Relaxed crystal structures

YAg3Cl6 (R-3), relaxed in r2SCAN+rVV10:
{"group": "R-3", "cell": {"a": 6.803, "c": 18.418}, "sites": [["Ag", "3a", 0, 0, 0], ["Ag", "6c", 0, 0, 0.3063], ["Y", "3b", 0, 0, 0.5], ["Cl", "18f", 0.0118, 0.3621, 0.2509]]}

Na2AgCl3 (P-3m1), relaxed in r2SCAN+rVV10:
{"group": "P-3m1", "cell": {"a": 3.931, "c": 19.099}, "sites": [["Cl", "1a", 0, 0, 0], ["Ag", "2d", "1/3", "2/3", 0.0817], ["Cl", "2d", "2/3", "1/3", 0.1644], ["Na", "2c", 0, 0, 0.2476], ["Cl", "2d", "1/3", "2/3", 0.3316], ["Na", "2d", "2/3", "1/3", 0.4158], ["Cl", "1b", 0, 0, 0.5]]}

Na4Ag3Cl7 (R-3m), relaxed in r2SCAN+rVV10:
{"group": "R-3m", "cell": {"a": 3.929, "c": 66.693}, "sites": [["Ag", "3a", 0, 0, 0], ["Ag", "6c", 0, 0, 0.2865], ["Na", "6c", 0, 0, 0.4277], ["Na", "6c", 0, 0, 0.1425], ["Cl", "6c", 0, 0, 0.3568], ["Cl", "6c", 0, 0, 0.0705], ["Cl", "6c", 0, 0, 0.2149], ["Cl", "3b", 0, 0, 0.5]]}

Na4Ag3Cl7 (I4/mmm), relaxed in r2SCAN+rVV10:
{"group": "I4/mmm", "cell": {"a": 3.914, "c": 38.751}, "sites": [["Ag", "2a", 0, 0, 0], ["Cl", "2b", 0, 0, 0.5], ["Ag", "4e", 0, 0, 0.4293], ["Cl", "4e", 0, 0, 0.0705], ["Na", "4e", 0, 0, 0.1417], ["Cl", "4e", 0, 0, 0.3579], ["Na", "4e", 0, 0, 0.2858], ["Cl", "4e", 0, 0, 0.2139]]}
